Relaxed surfaces of Sc2MgO (P63/mmc)

Miller indices refer to the conventional cell with roughly a = 3.2 Å, c = 15.3 Å. A slab's termination, or an adsorbate's site, needn't be the most stable one. Unless it was free, the lattice is the bulk crystal's, which may come from another functional.

A (10-16) slab (12 Mg, 12 O and 24 Sc atoms), relaxed in r2SCAN+rVV10:
48
Lattice="3.2262 0 0 0 22.7083 0 0 0 25.0611" pbc="T T F"
Sc 1.613 22.508 7.487
Sc 1.613 7.76 7.662
O 0 9.388 7.684
Mg 1.613 15.238 7.71
Mg 1.613 3.241 8.122
Sc 1.613 10.691 8.076
O 1.613 20.566 8.107
Sc 1.613 18.47 8.264
Sc 0 5.71 9.408
Mg 0 13.207 9.433
Sc 0 20.797 9.484
O 0 18.626 9.724
O 1.613 7.169 9.753
Sc 0 8.722 9.93
Mg 0 1.17 9.991
Sc 0 16.417 10.069
Mg 1.613 11.184 11.221
Sc 1.613 3.642 11.299
Sc 1.613 18.678 11.3
O 0 5.147 11.592
O 1.613 16.52 11.629
Sc 1.613 6.65 11.846
Sc 1.613 14.337 11.922
Mg 1.613 21.863 11.984
Mg 0 9.115 13.077
Sc 0 16.642 13.139
Sc 0 1.62 13.215
O 0 14.459 13.432
O 1.613 3.123 13.469
Sc 0 4.629 13.762
Sc 0 12.301 13.761
Mg 0 19.794 13.84
Sc 1.613 14.562 14.992
Mg 1.613 7.101 15.07
Sc 1.613 22.256 15.131
O 0 1.101 15.308
O 1.613 12.352 15.337
Sc 1.613 10.181 15.578
Mg 1.613 17.771 15.628
Sc 1.613 2.561 15.653
Sc 0 12.508 16.797
Mg 0 5.029 16.939
O 0 10.413 16.954
Sc 0 20.287 16.985
Sc 0 0.51 17.399
Mg 0 15.741 17.351
O 1.613 21.591 17.377
Sc 0 8.47 17.574

A (10-15) slab (10 Mg, 10 O and 20 Sc atoms), relaxed in r2SCAN+rVV10 with the first 16 atoms held:
40
Lattice="3.2262 0 0 1.6131 20.7316 0 0 0 24.8779" pbc="T T F"
Mg 1.613 18.541 10.497
O 1.613 13.201 10.669
Mg 1.613 7.861 10.841
Sc 1.613 11.057 11.235
Sc 1.613 0.378 11.579
O 3.226 1.894 11.701
Sc 1.613 3.41 11.823
Sc 3.226 13.462 12.167
Mg 3.226 16.658 12.561
O 3.226 11.318 12.733
Mg 3.226 5.978 12.905
Sc 3.226 9.175 13.299
Sc 1.613 19.227 13.643
O 1.613 0.011 13.765
Sc 3.226 1.527 13.887
Sc 1.613 11.579 14.231
O 3.226 5.726 7.486
Sc 1.613 4.11 7.577
Sc 1.613 7.065 7.766
Sc 3.226 16.941 8.094
Mg 3.226 20.401 8.429
Mg 3.226 9.766 8.765
O 3.226 15.04 8.843
Sc 3.226 12.966 9.205
Sc 3.226 2.239 9.483
O 1.613 3.73 9.707
Sc 3.226 5.291 9.765
Sc 1.613 15.381 10.194
Mg 1.613 14.817 14.532
O 1.613 9.414 14.837
Mg 1.613 4.135 14.985
Sc 1.613 7.266 15.289
Sc 3.226 17.411 15.647
O 1.613 18.786 15.915
Sc 3.226 20.357 15.907
Sc 3.226 9.7 16.278
Mg 3.226 12.985 16.467
O 3.226 7.62 16.634
Mg 3.226 2.265 16.969
Sc 3.226 5.717 17.385

A (10-17) slab (12 Mg, 12 O and 24 Sc atoms), relaxed in r2SCAN+rVV10 with the first 18 atoms held:
48
Lattice="3.2262 0 0 1.6131 24.8425 0 0 0 24.9495" pbc="T T F"
Sc 3.226 11.637 10.608
Sc 3.226 23.691 10.896
Mg 3.226 19.138 11.124
O 3.226 0.323 11.268
Mg 1.613 6.351 11.411
Sc 1.613 1.798 11.64
Sc 1.613 13.853 11.927
O 1.613 11.645 12.129
Sc 1.613 9.437 12.331
Sc 1.613 21.492 12.618
Mg 1.613 16.939 12.847
O 3.226 22.966 12.991
Mg 3.226 4.151 13.134
Sc 1.613 24.441 13.363
Sc 3.226 11.653 13.65
O 3.226 9.445 13.852
Sc 3.226 7.237 14.054
Sc 3.226 19.292 14.341
Sc 1.613 3.267 7.575
O 3.226 4.884 7.729
Mg 3.226 23.607 7.819
Sc 1.613 6.154 8.22
Mg 1.613 10.605 8.166
Sc 1.613 17.942 8.481
Sc 1.613 13.839 8.907
O 1.613 15.95 8.901
Sc 3.226 1.088 9.152
Mg 1.613 21.29 9.384
O 1.613 2.514 9.61
Mg 3.226 8.502 9.778
Sc 3.226 4.041 9.916
Sc 3.226 16.062 10.295
O 3.226 13.865 10.369
Mg 3.226 14.835 14.445
O 1.613 20.831 14.663
Mg 1.613 1.959 14.893
Sc 3.226 22.251 15.123
Sc 1.613 9.457 15.449
O 1.613 7.17 15.554
Sc 1.613 4.991 15.689
Mg 1.613 12.769 16.044
Sc 1.613 17.176 16.034
O 3.226 18.44 16.533
Mg 1.613 24.602 16.588
Sc 1.613 20.058 16.688
O 3.226 5.117 17.057
Sc 3.226 7.222 17.088
Sc 3.226 3.116 17.51

A (10-15) slab (20 Mg, 20 O and 40 Sc atoms), relaxed in r2SCAN+rVV10:
80
Lattice="3.2262 0 0 0 41.4631 0 0 0 25.2219" pbc="T T F"
Mg 1.613 15.1 7.682
Sc 1.613 18.445 7.768
O 0 40.898 7.787
Mg 0 35.608 8.175
Sc 0 38.93 8.218
O 0 9.489 8.352
Sc 1.613 7.882 8.495
O 1.613 30.411 8.515
Sc 1.613 10.828 8.59
Sc 0 20.907 8.619
Sc 0 28.798 8.601
Sc 1.613 0.092 8.788
Sc 0 31.735 8.821
Mg 0 24.377 9.233
O 0 18.769 9.278
Mg 1.613 3.461 9.371
O 1.613 39.444 9.593
Mg 0 13.392 9.668
Sc 0 16.643 9.828
Mg 1.613 34.056 10.239
Sc 1.613 37.273 10.309
Sc 0 6.037 10.411
Sc 1.613 26.857 10.432
O 1.613 7.516 10.637
Sc 0 9.089 10.664
Sc 1.613 19.125 10.692
O 0 28.319 10.723
Sc 1.613 29.899 10.81
Mg 1.613 22.326 11.106
Sc 0 39.724 11.135
O 1.613 16.967 11.314
Mg 0 1.492 11.351
Mg 1.613 11.629 11.702
O 0 37.63 11.819
Sc 1.613 14.819 11.95
Mg 0 32.288 12.122
Sc 0 24.856 12.382
Sc 0 35.52 12.436
Sc 1.613 4.125 12.457
O 0 5.659 12.611
O 1.613 26.391 12.611
Sc 1.613 7.193 12.765
Sc 0 17.261 12.786
Sc 0 27.926 12.84
Mg 0 20.493 13.1
Sc 1.613 37.962 13.272
O 0 15.151 13.403
Mg 1.613 41.152 13.52
Mg 0 9.826 13.871
O 1.613 35.814 13.908
Sc 0 13.057 14.087
Mg 1.613 30.455 14.116
Sc 1.613 22.882 14.412
O 0 24.462 14.499
Sc 1.613 33.657 14.53
Sc 0 2.229 14.558
O 1.613 3.802 14.585
Sc 0 5.282 14.811
Sc 1.613 25.925 14.79
Sc 1.613 15.508 14.913
Mg 1.613 18.725 14.983
Sc 0 36.138 15.394
O 1.613 13.337 15.629
Mg 0 39.389 15.554
Mg 1.613 7.857 15.851
O 0 34.012 15.944
Mg 0 28.404 15.989
Sc 1.613 11.226 16.433
Sc 0 21.046 16.401
Sc 1.613 0.49 16.632
Sc 0 23.983 16.621
Sc 0 31.874 16.602
Sc 1.613 3.436 16.727
O 1.613 22.37 16.707
O 0 1.829 16.87
Sc 0 13.851 17.004
Mg 0 17.173 17.047
O 0 11.883 17.435
Sc 1.613 34.336 17.454
Mg 1.613 37.681 17.54
